Relaxed structures: P-3m1 HfSe2(0001) on Ibam SiS2(100)

9 cells of HfSe2(0001) on 2 of SiS2(100), with [2-1-10] along [01-1]; the film is strained by −1.9% and −2.7% in the plane and +2.0% along its normal. The learned potential PET-MAD placed the film on the substrate, for up to three pairs of terminations. DFT then relaxed up to 6 Å on each side of the interface, with the rest of the substrate held and the rest of the film rigid, and the same atoms of each slab alone.

The interface (36 Hf, 56 S, 72 Se and 28 Si atoms), relaxed in r2SCAN+rVV10:
192
Lattice="5.5245 9.4937 0 -5.5245 9.4937 0 0 0 57.6" pbc="T T F"
S 0.016 1.127 6.54
S -2.745 8.351 6.531
S 2.779 8.351 6.531
S 0.016 10.62 6.54
Si -4.126 9.482 7.698
Si -1.364 9.481 7.699
Si 1.398 9.482 7.698
Si 4.161 9.481 7.699
S 0.018 8.331 8.845
S 0.018 17.824 8.845
S -2.745 10.623 8.853
S 2.78 10.623 8.853
S 0.009 3.622 9.395
S -2.753 5.869 9.402
S 2.771 5.869 9.402
S 0.009 13.116 9.395
Si -1.373 4.742 10.571
Si 1.39 4.743 10.572
Si -1.373 14.235 10.571
Si 1.39 14.236 10.572
S 0.009 5.869 11.741
S -2.753 13.1 11.732
S 2.772 13.1 11.732
S 0.009 15.363 11.741
S 0 1.128 12.2
S -2.762 8.365 12.2
S 2.762 8.365 12.2
S 0 10.622 12.2
Si -4.143 9.494 13.367
Si -1.381 9.494 13.367
Si 1.381 9.494 13.367
Si 4.143 9.494 13.367
S 0 8.365 14.535
S -2.762 10.622 14.535
S 2.762 10.622 14.535
S 0 17.859 14.535
S 0 3.619 14.99
S -2.762 5.875 14.99
S 2.762 5.875 14.99
S 0 13.112 14.99
Si -1.381 4.747 16.157
Si 1.381 4.747 16.157
Si -1.381 14.24 16.157
Si 1.381 14.241 16.157
S 0 5.875 17.325
S -2.762 13.112 17.325
S 2.762 13.112 17.325
S 0 15.369 17.325
S 0 1.128 17.78
S -2.762 8.365 17.78
S 2.762 8.365 17.78
S 0 10.622 17.78
Si -4.143 9.494 18.947
Si -1.381 9.494 18.947
Si 1.381 9.494 18.947
Si 4.143 9.494 18.947
S 0 8.365 20.114
S -2.762 10.622 20.114
S 2.762 10.622 20.114
S 0 17.859 20.114
S -0.004 3.62 20.559
S -2.765 5.875 20.561
S 2.76 5.883 20.557
S -0.001 13.112 20.556
Si -1.385 4.746 21.73
Si 1.379 4.751 21.723
Si -1.383 14.242 21.721
Si 1.378 14.239 21.727
S -0.003 5.867 22.904
S -2.763 13.124 22.896
S 2.759 13.118 22.907
S -0.003 15.36 22.901
S -0.048 1.144 23.403
S -2.745 8.388 23.381
S 2.734 8.311 23.464
S 0.038 10.687 23.451
Si -4.149 9.515 24.522
Si -1.39 9.55 24.552
Si 1.375 9.492 24.613
Si 4.142 9.46 24.583
S -2.796 10.717 25.646
S -0.056 8.386 25.739
S 0.045 17.814 25.677
S 2.784 10.585 25.782
Se 1.184 3.24 28.964
Se -0.661 6.418 28.975
Se 3.024 6.421 28.957
Se -2.494 9.562 28.991
Se 1.18 9.576 28.997
Se 4.865 9.582 28.988
Se -0.657 12.733 28.963
Se 3.024 12.741 28.975
Se 1.187 15.912 28.967
Hf 1.185 5.354 30.548
Hf -0.659 14.848 30.545
Hf -0.658 2.198 30.57
Hf -2.501 5.356 30.56
Hf -4.343 8.521 30.574
Hf -0.657 8.516 30.588
Hf 3.025 8.524 30.573
Hf -2.499 11.681 30.563
Hf 1.183 11.688 30.571
Se -0.654 4.32 32.148
Se -2.498 13.809 32.138
Se 1.178 13.813 32.147
Se -2.503 7.47 32.162
Se 1.19 7.465 32.157
Se -4.339 10.647 32.155
Se -0.659 10.648 32.16
Se 3.026 10.647 32.158
Se -0.66 16.961 32.151
Se 1.186 3.264 35.221
Se -0.655 6.429 35.221
Se 3.028 6.429 35.221
Se -2.497 9.593 35.221
Se 1.186 9.593 35.221
Se 4.869 9.593 35.221
Se -0.655 12.758 35.221
Se 3.028 12.758 35.221
Se 1.186 15.922 35.221
Hf -0.654 2.217 36.815
Hf -2.495 5.381 36.815
Hf 1.188 5.381 36.815
Hf -4.337 8.546 36.815
Hf -0.654 8.546 36.815
Hf 3.029 8.546 36.815
Hf -2.495 11.71 36.815
Hf 1.188 11.71 36.815
Hf -0.654 14.875 36.815
Se -0.654 4.33 38.407
Se -2.496 7.495 38.407
Se 1.187 7.495 38.407
Se -4.338 10.66 38.407
Se -0.654 10.66 38.407
Se 3.029 10.66 38.407
Se -2.496 13.824 38.407
Se 1.187 13.824 38.407
Se -0.654 16.989 38.407
Se 1.186 3.264 41.534
Se -0.655 6.429 41.534
Se 3.028 6.429 41.534
Se -2.497 9.593 41.534
Se 1.186 9.593 41.534
Se 4.869 9.593 41.534
Se -0.655 12.758 41.534
Se 3.028 12.758 41.534
Se 1.186 15.922 41.534
Hf -0.654 2.217 43.127
Hf -2.495 5.381 43.127
Hf 1.188 5.381 43.127
Hf -4.337 8.546 43.127
Hf -0.654 8.546 43.127
Hf 3.029 8.546 43.127
Hf -2.495 11.71 43.127
Hf 1.188 11.71 43.127
Hf -0.654 14.875 43.127
Se -0.654 4.33 44.719
Se -2.496 7.495 44.719
Se 1.187 7.495 44.719
Se -4.338 10.66 44.719
Se -0.654 10.66 44.719
Se 3.029 10.66 44.719
Se -2.496 13.824 44.719
Se 1.187 13.824 44.719
Se -0.654 16.989 44.719
Se 1.182 3.28 47.891
Se -0.659 6.444 47.891
Se 3.024 6.444 47.891
Se -2.501 9.609 47.891
Se 1.182 9.609 47.891
Se 4.865 9.609 47.891
Se -0.659 12.773 47.891
Se 3.024 12.773 47.891
Se 1.182 15.938 47.891
Hf -0.66 2.225 49.48
Hf -2.502 5.389 49.48
Hf 1.181 5.389 49.48
Hf -4.343 8.554 49.48
Hf -0.66 8.554 49.48
Hf 3.023 8.554 49.48
Hf -2.502 11.719 49.48
Hf 1.181 11.719 49.48
Hf -0.66 14.883 49.48
Se -0.659 4.345 51.069
Se -2.5 7.509 51.069
Se 1.183 7.509 51.069
Se -4.342 10.674 51.069
Se -0.659 10.674 51.069
Se 3.024 10.674 51.069
Se -2.5 13.838 51.069
Se 1.183 13.838 51.069
Se -0.659 17.003 51.069

The strained slab of P-3m1 HfSe2(0001) alone (36 Hf and 72 Se atoms), relaxed in r2SCAN+rVV10:
108
Lattice="5.5245 9.4937 0 -5.5245 9.4937 0 0 0 35.84" pbc="T T F"
Se 1.182 3.239 6.869
Se -0.659 6.403 6.869
Se 3.024 6.403 6.87
Se -2.501 9.568 6.87
Se 1.182 9.567 6.869
Se 4.866 9.568 6.87
Se -0.659 12.733 6.869
Se 3.024 12.733 6.869
Se 1.182 15.898 6.87
Hf -0.661 2.183 8.46
Hf -2.502 5.349 8.461
Hf 1.182 5.345 8.46
Hf -4.341 8.515 8.462
Hf -0.658 8.511 8.461
Hf 3.025 8.51 8.461
Hf -2.499 11.677 8.46
Hf 1.183 11.675 8.46
Hf -0.658 14.841 8.46
Se -0.659 4.305 10.049
Se -2.5 7.47 10.05
Se 1.183 7.47 10.048
Se -4.342 10.635 10.048
Se -0.658 10.635 10.049
Se 3.024 10.635 10.049
Se -2.501 13.799 10.048
Se 1.183 13.799 10.049
Se -0.659 16.963 10.049
Se 1.186 3.264 13.124
Se -0.655 6.429 13.124
Se 3.028 6.429 13.124
Se -2.497 9.593 13.124
Se 1.186 9.593 13.124
Se 4.869 9.593 13.124
Se -0.655 12.758 13.124
Se 3.028 12.758 13.124
Se 1.186 15.922 13.124
Hf -0.654 2.217 14.717
Hf -2.495 5.381 14.717
Hf 1.188 5.381 14.717
Hf -4.337 8.546 14.717
Hf -0.654 8.546 14.717
Hf 3.029 8.546 14.717
Hf -2.495 11.71 14.717
Hf 1.188 11.71 14.717
Hf -0.654 14.875 14.717
Se -0.654 4.33 16.309
Se -2.496 7.495 16.309
Se 1.187 7.495 16.309
Se -4.338 10.66 16.309
Se -0.654 10.66 16.309
Se 3.029 10.66 16.309
Se -2.496 13.824 16.309
Se 1.187 13.824 16.309
Se -0.654 16.989 16.309
Se 1.186 3.264 19.436
Se -0.655 6.429 19.436
Se 3.028 6.429 19.436
Se -2.497 9.593 19.436
Se 1.186 9.593 19.436
Se 4.869 9.593 19.436
Se -0.655 12.758 19.436
Se 3.028 12.758 19.436
Se 1.186 15.922 19.436
Hf -0.654 2.217 21.029
Hf -2.495 5.381 21.029
Hf 1.188 5.381 21.029
Hf -4.337 8.546 21.029
Hf -0.654 8.546 21.029
Hf 3.029 8.546 21.029
Hf -2.495 11.71 21.029
Hf 1.188 11.71 21.029
Hf -0.654 14.875 21.029
Se -0.654 4.33 22.621
Se -2.496 7.495 22.621
Se 1.187 7.495 22.621
Se -4.338 10.66 22.621
Se -0.654 10.66 22.621
Se 3.029 10.66 22.621
Se -2.496 13.824 22.621
Se 1.187 13.824 22.621
Se -0.654 16.989 22.621
Se 1.182 3.28 25.793
Se -0.659 6.444 25.793
Se 3.024 6.444 25.793
Se -2.501 9.609 25.793
Se 1.182 9.609 25.793
Se 4.865 9.609 25.793
Se -0.659 12.773 25.793
Se 3.024 12.773 25.793
Se 1.182 15.938 25.793
Hf -0.66 2.225 27.382
Hf -2.502 5.389 27.382
Hf 1.181 5.389 27.382
Hf -4.343 8.554 27.382
Hf -0.66 8.554 27.382
Hf 3.023 8.554 27.382
Hf -2.502 11.719 27.382
Hf 1.181 11.719 27.382
Hf -0.66 14.883 27.382
Se -0.659 4.345 28.971
Se -2.5 7.509 28.971
Se 1.183 7.509 28.971
Se -4.342 10.674 28.971
Se -0.659 10.674 28.971
Se 3.024 10.674 28.971
Se -2.5 13.838 28.971
Se 1.183 13.838 28.971
Se -0.659 17.003 28.971
